Relaxed structures from a DFT study of N in place of O at the 180° domain wall on (010) in polar orthorhombic (Pca21) Hf0.5Zr0.5O2

They can include metastable forms and reference structures, such as a clean host or a free molecule. Learned potentials proposed many of the starting structures, and made any amorphous part.

The defect with the wall at one place (Hf36NO143Zr36, charge -1), relaxed in r2SCAN+rVV10:
216
Lattice="5.0629 5.2509 0 -5.0629 5.2509 0 -0.0001 0.0004 45.5355" pbc="T T T"
O -1.297 4.098 0.016
O 3.766 4.098 0.016
O -3.844 6.308 0.022
O 1.219 6.308 0.022
Hf 0.011 2.55 1.217
Zr -2.479 5.339 1.243
Zr 2.584 5.339 1.243
Hf 0.012 7.801 1.217
O 1.736 1.946 2.243
O 1.736 7.197 2.243
O -0.791 6.057 2.283
O 4.272 6.057 2.282
O -0.876 3.468 2.792
O -3.409 4.533 2.841
O 1.654 4.533 2.842
O -0.876 8.719 2.792
Zr -2.584 2.79 3.896
Zr 2.479 2.79 3.896
Hf -0.054 5.129 3.913
Hf -0.054 10.38 3.913
O -1.285 1.458 4.9
O -3.832 6.465 4.897
O 1.231 6.465 4.897
O -1.286 6.709 4.9
O 1.219 3.851 5.252
O -1.296 4.07 5.25
O 3.767 4.07 5.25
O 1.219 9.102 5.252
Hf -0.035 2.488 6.268
Zr -2.565 5.43 6.275
Zr 2.498 5.43 6.276
Hf -0.035 7.739 6.268
O 1.783 1.974 7.237
O 1.784 7.225 7.236
O -0.737 5.992 7.262
O 4.326 5.992 7.263
O -0.756 3.376 7.933
O -0.756 8.626 7.933
O -3.298 4.591 7.959
O 1.765 4.591 7.959
Zr -2.581 2.807 8.962
Zr 2.481 2.806 8.962
Hf -0.052 5.108 8.967
Hf -0.051 10.359 8.968
O -1.295 1.43 9.923
O -3.841 6.488 9.922
O 1.222 6.489 9.921
O -1.294 6.68 9.923
O 1.206 3.867 10.312
O -1.31 4.051 10.311
O 3.753 4.051 10.31
O 1.206 9.118 10.312
Hf -0.048 2.48 11.312
Zr -2.579 5.434 11.321
Zr 2.484 5.435 11.32
Hf -0.048 7.729 11.311
O 1.786 1.979 12.264
O -0.735 5.982 12.292
O 4.326 5.983 12.292
O 1.784 7.229 12.267
O -0.751 3.366 12.98
O -3.295 4.593 13.004
O 1.768 4.594 13.003
O -0.754 8.618 12.976
Zr -2.59 2.803 14.013
Zr 2.473 2.806 14.008
Hf -0.057 5.107 14.016
Hf -0.061 10.353 14.011
O -3.853 6.491 14.946
O -1.302 1.422 14.963
O 1.219 6.485 14.96
O -1.301 6.677 14.956
O 1.195 3.87 15.35
O 3.74 4.048 15.35
O 1.192 9.117 15.348
O -1.32 4.045 15.352
Hf -0.052 2.476 16.355
Zr -2.59 5.441 16.354
Zr 2.477 5.428 16.371
Hf -0.065 7.737 16.368
O 1.791 1.988 17.277
O -0.753 5.979 17.332
O 4.309 5.992 17.343
O 1.769 7.217 17.307
O -0.752 3.364 18.023
O -3.3 4.584 18.021
O -0.747 8.603 18.026
O 1.746 4.591 18.053
Zr -2.598 2.816 19.029
Hf -0.061 5.12 19.046
Zr 2.439 2.785 19.07
Hf -0.04 10.394 19.072
N 1.207 1.275 20.036
O -1.359 1.433 20.041
O 1.2 6.504 20.027
O -1.273 6.693 20.037
O 1.191 3.915 20.43
O -1.328 4.078 20.366
O 3.74 4.079 20.406
O 1.202 9.092 20.382
Hf -0.053 2.478 21.33
Zr 2.449 5.439 21.399
Zr -2.624 5.464 21.356
Hf -0.074 7.771 21.38
O -0.94 6.169 22.543
O 1.593 7.149 22.474
O 1.561 1.884 22.552
O 4.102 6.163 22.552
O -0.779 3.488 22.996
O -3.347 4.557 23.027
O -0.804 8.738 22.998
O 1.742 4.585 23.069
Zr -2.422 2.738 23.992
Zr 2.614 2.728 24.031
Hf -5.018 5.206 24.044
Hf 0.022 5.198 24.047
O -1.334 1.502 25.313
O 1.271 3.683 25.287
O -1.243 4.191 25.316
O 3.83 4.198 25.316
O -1.331 6.743 25.315
O 1.281 8.934 25.27
O -3.889 6.38 25.366
O 1.17 6.379 25.356
Hf -0.067 2.694 26.483
Zr -2.635 5.147 26.502
Zr 2.428 5.154 26.493
Hf -0.055 7.948 26.473
O -1.794 3.295 27.543
O -1.791 8.542 27.537
O 0.735 4.44 27.581
O 0.735 9.689 27.577
O 0.764 1.799 28.121
O 0.765 7.051 28.117
O -1.763 5.938 28.163
O 3.303 5.94 28.157
Hf -0.023 0.113 29.177
Hf -0.024 5.364 29.178
Zr -2.556 7.703 29.155
Zr 2.505 7.7 29.16
O 1.228 3.789 30.206
O -1.288 4.018 30.203
O 3.774 4.019 30.202
O 1.227 9.04 30.205
O -1.311 1.389 30.56
O -3.859 6.418 30.561
O 1.204 6.419 30.56
O -1.311 6.642 30.561
Hf -0.037 2.748 31.532
Zr -2.57 5.063 31.537
Zr 2.492 5.062 31.537
Hf -0.038 8 31.533
O -1.851 3.27 32.543
O -1.85 8.522 32.544
O 0.67 4.488 32.57
O 0.67 9.739 32.57
O 0.662 1.869 33.241
O 0.662 7.12 33.24
O -1.859 5.889 33.267
O 3.204 5.889 33.267
Hf -0.037 0.129 34.233
Hf -0.037 5.38 34.233
Zr -2.569 7.679 34.224
Zr 2.494 7.679 34.223
O 1.223 3.807 35.233
O -1.293 3.996 35.231
O 3.77 3.997 35.232
O 1.223 9.058 35.233
O -1.307 1.374 35.618
O -3.853 6.43 35.616
O 1.21 6.43 35.616
O -1.307 6.625 35.618
Hf -0.035 2.752 36.579
Zr -2.567 5.054 36.585
Zr 2.495 5.055 36.584
Hf -0.035 8.002 36.579
O -1.85 3.269 37.583
O 0.67 4.485 37.61
O -1.85 8.52 37.583
O 0.671 9.736 37.61
O 0.655 1.867 38.279
O -1.865 5.888 38.305
O 3.198 5.888 38.305
O 0.656 7.118 38.279
Hf -0.047 0.122 39.278
Hf -0.047 5.373 39.278
Zr -2.58 7.682 39.271
Zr 2.483 7.682 39.271
O 1.212 3.791 40.291
O -1.303 4.009 40.29
O 3.76 4.009 40.29
O 1.212 9.042 40.291
O -1.312 1.394 40.645
O -3.858 6.404 40.642
O 1.205 6.404 40.642
O -1.312 6.644 40.645
Hf -0.028 2.732 41.633
Zr -2.562 5.07 41.65
Hf -0.028 7.983 41.633
Zr 2.501 5.07 41.65
O -1.742 3.324 42.697
O 0.787 4.396 42.746
O -1.742 8.575 42.697
O 0.787 9.647 42.746
O 0.709 1.806 43.262
O -1.818 5.912 43.301
O 3.245 5.912 43.301
O 0.709 7.057 43.262
Zr 2.399 2.52 44.305
Hf -0.091 5.311 44.329
Hf 4.971 5.311 44.329
Zr 2.399 7.771 44.304
O -1.297 1.551 45.522
O 1.212 3.761 45.523
O -1.297 6.802 45.522
O 1.213 9.012 45.524

The defect with the wall at one place (Hf36NO143Zr36, charge -1), relaxed in r2SCAN+rVV10:
216
Lattice="5.0629 5.2509 0 -5.0629 5.2509 0 -0.0001 0.0004 45.5355" pbc="T T T"
O -1.294 4.097 0.015
O 3.769 4.097 0.015
O -3.837 6.306 0.021
O 1.226 6.306 0.021
Hf 0.016 2.549 1.218
Zr -2.474 5.338 1.243
Zr 2.589 5.338 1.243
Hf 0.016 7.8 1.218
O 1.74 1.945 2.242
O 1.74 7.196 2.242
O -0.787 6.056 2.282
O 4.275 6.056 2.282
O -0.875 3.468 2.791
O -3.408 4.532 2.84
O 1.655 4.532 2.84
O -0.875 8.719 2.791
Zr -2.583 2.789 3.896
Zr 2.48 2.789 3.896
Hf -0.053 5.128 3.913
Hf -0.053 10.379 3.913
O -1.285 1.457 4.899
O -3.832 6.465 4.896
O 1.231 6.465 4.896
O -1.286 6.708 4.899
O -1.296 4.069 5.249
O 3.766 4.069 5.249
O 1.218 3.851 5.251
O 1.218 9.102 5.251
Hf -0.036 2.487 6.268
Zr -2.566 5.429 6.275
Zr 2.497 5.429 6.275
Hf -0.036 7.738 6.268
O 1.782 1.973 7.235
O 1.782 7.224 7.235
O -0.739 5.992 7.261
O 4.324 5.992 7.261
O -0.759 3.376 7.931
O -0.759 8.626 7.931
O -3.301 4.591 7.958
O 1.762 4.591 7.958
Zr -2.585 2.807 8.961
Zr 2.477 2.807 8.962
Hf -0.055 5.108 8.967
Hf -0.055 10.359 8.967
O -1.299 1.43 9.922
O -3.846 6.489 9.92
O 1.218 6.489 9.92
O -1.299 6.68 9.921
O 1.201 3.868 10.31
O -1.315 4.051 10.309
O 3.748 4.051 10.309
O 1.201 9.118 10.311
Hf -0.053 2.48 11.312
Zr -2.583 5.435 11.321
Zr 2.479 5.436 11.319
Hf -0.053 7.729 11.31
O 1.781 1.98 12.262
O -0.74 5.982 12.289
O 4.322 5.983 12.289
O 1.779 7.23 12.265
O -0.758 3.366 12.979
O -3.302 4.594 13.004
O 1.762 4.595 13.002
O -0.76 8.618 12.976
Zr -2.599 2.804 14.012
Zr 2.464 2.808 14.008
Hf -0.066 5.107 14.015
Hf -0.069 10.353 14.011
O -3.862 6.494 14.941
O -1.311 1.421 14.959
O 1.209 6.488 14.956
O -1.31 6.675 14.951
O 1.185 3.874 15.349
O 3.731 4.046 15.35
O 1.183 9.121 15.349
O -1.33 4.043 15.351
Hf -0.061 2.474 16.353
Zr -2.599 5.444 16.352
Zr 2.467 5.431 16.368
Hf -0.073 7.736 16.366
O 1.793 1.996 17.264
O -0.751 5.973 17.321
O 4.312 5.984 17.329
O 1.771 7.225 17.296
O -0.76 3.36 18.026
O -3.303 4.591 18.027
O -0.748 8.6 18.031
O 1.741 4.599 18.057
Zr -2.62 2.823 19.03
Hf -0.08 5.112 19.047
Zr 2.421 2.792 19.068
Hf -0.064 10.388 19.073
N 1.185 1.286 20.003
O 1.177 6.522 19.999
O -1.298 6.679 20.006
O 3.683 6.666 20.009
O 1.175 3.94 20.44
O -1.343 4.05 20.381
O 3.723 4.048 20.425
O 1.183 9.116 20.394
Hf -0.06 2.463 21.319
Zr -2.634 5.481 21.329
Zr 2.441 5.456 21.376
Hf -0.082 7.75 21.372
O 1.725 1.985 22.422
O -0.776 6.032 22.4
O 4.253 6.029 22.414
O 1.733 7.237 22.368
O -0.746 3.391 23.079
O -3.318 4.613 23.086
O 1.775 4.63 23.122
O -0.759 8.639 23.083
Zr -2.561 2.84 24.029
Hf -0.051 5.13 24.045
Zr 2.483 2.829 24.062
Hf -0.044 10.387 24.05
O 1.198 1.242 25.108
O -1.317 1.471 25.102
O 1.199 6.499 25.091
O -1.316 6.718 25.099
O -1.285 4.113 25.444
O 3.784 4.116 25.448
O 1.238 9.107 25.442
O 1.231 3.857 25.457
Hf -0.064 2.523 26.41
Zr -2.591 5.434 26.432
Zr 2.468 5.441 26.424
Hf -0.055 7.777 26.402
O 1.612 1.903 27.53
O 1.615 7.157 27.523
O -0.915 6.146 27.58
O 4.143 6.147 27.585
O -0.786 3.473 28.047
O -0.78 8.72 28.047
O -3.319 4.578 28.096
O 1.747 4.582 28.095
Zr -2.445 2.721 29.067
Zr 2.621 2.725 29.063
Hf 0.034 5.196 29.1
Hf 0.033 10.448 29.101
O -1.311 1.486 30.348
O 1.267 3.683 30.317
O -1.31 6.736 30.346
O 1.267 8.934 30.318
O -1.247 4.185 30.356
O 3.816 4.186 30.357
O -3.866 6.384 30.386
O 1.198 6.385 30.382
Hf -0.06 2.691 31.526
Zr -2.633 5.147 31.546
Zr 2.429 5.147 31.547
Hf -0.061 7.942 31.527
O -1.79 3.289 32.579
O 0.736 4.436 32.616
O -1.791 8.54 32.579
O 0.736 9.686 32.617
O 0.778 1.79 33.152
O -1.749 5.939 33.194
O 3.314 5.938 33.194
O 0.779 7.04 33.15
Hf -0.017 0.107 34.225
Hf -0.018 5.358 34.225
Zr -2.551 7.697 34.206
Zr 2.512 7.698 34.205
O 1.229 3.782 35.243
O -1.287 4.017 35.242
O 3.776 4.017 35.242
O 1.229 9.032 35.244
O -1.301 1.387 35.595
O -3.849 6.412 35.595
O 1.214 6.412 35.594
O -1.301 6.638 35.594
Hf -0.031 2.742 36.58
Zr -2.564 5.059 36.586
Zr 2.499 5.059 36.586
Hf -0.031 7.993 36.58
O -1.835 3.271 37.588
O 0.687 4.477 37.615
O -1.835 8.522 37.588
O 0.687 9.728 37.615
O 0.677 1.857 38.27
O -1.844 5.892 38.296
O 3.219 5.892 38.296
O 0.677 7.107 38.27
Hf -0.037 0.117 39.278
Hf -0.037 5.367 39.278
Zr -2.57 7.682 39.269
Zr 2.493 7.682 39.27
O 1.22 3.786 40.292
O -1.295 4.01 40.291
O 3.768 4.009 40.291
O 1.22 9.037 40.292
O -1.303 1.393 40.642
O -3.85 6.4 40.64
O 1.213 6.4 40.64
O -1.303 6.644 40.642
Hf -0.021 2.729 41.633
Hf -0.021 7.98 41.633
Zr -2.555 5.069 41.651
Zr 2.508 5.069 41.651
O -1.734 3.322 42.698
O 0.796 4.393 42.747
O -1.734 8.573 42.698
O 0.796 9.644 42.747
O 0.718 1.802 43.261
O -1.809 5.912 43.299
O 3.254 5.912 43.299
O 0.718 7.053 43.261
Zr 2.406 2.519 44.305
Hf -0.084 5.308 44.329
Hf 4.978 5.308 44.329
Zr 2.406 7.77 44.305
O -1.29 1.55 45.52
O 1.215 3.759 45.522
O -1.289 6.8 45.521
O 1.215 9.01 45.522
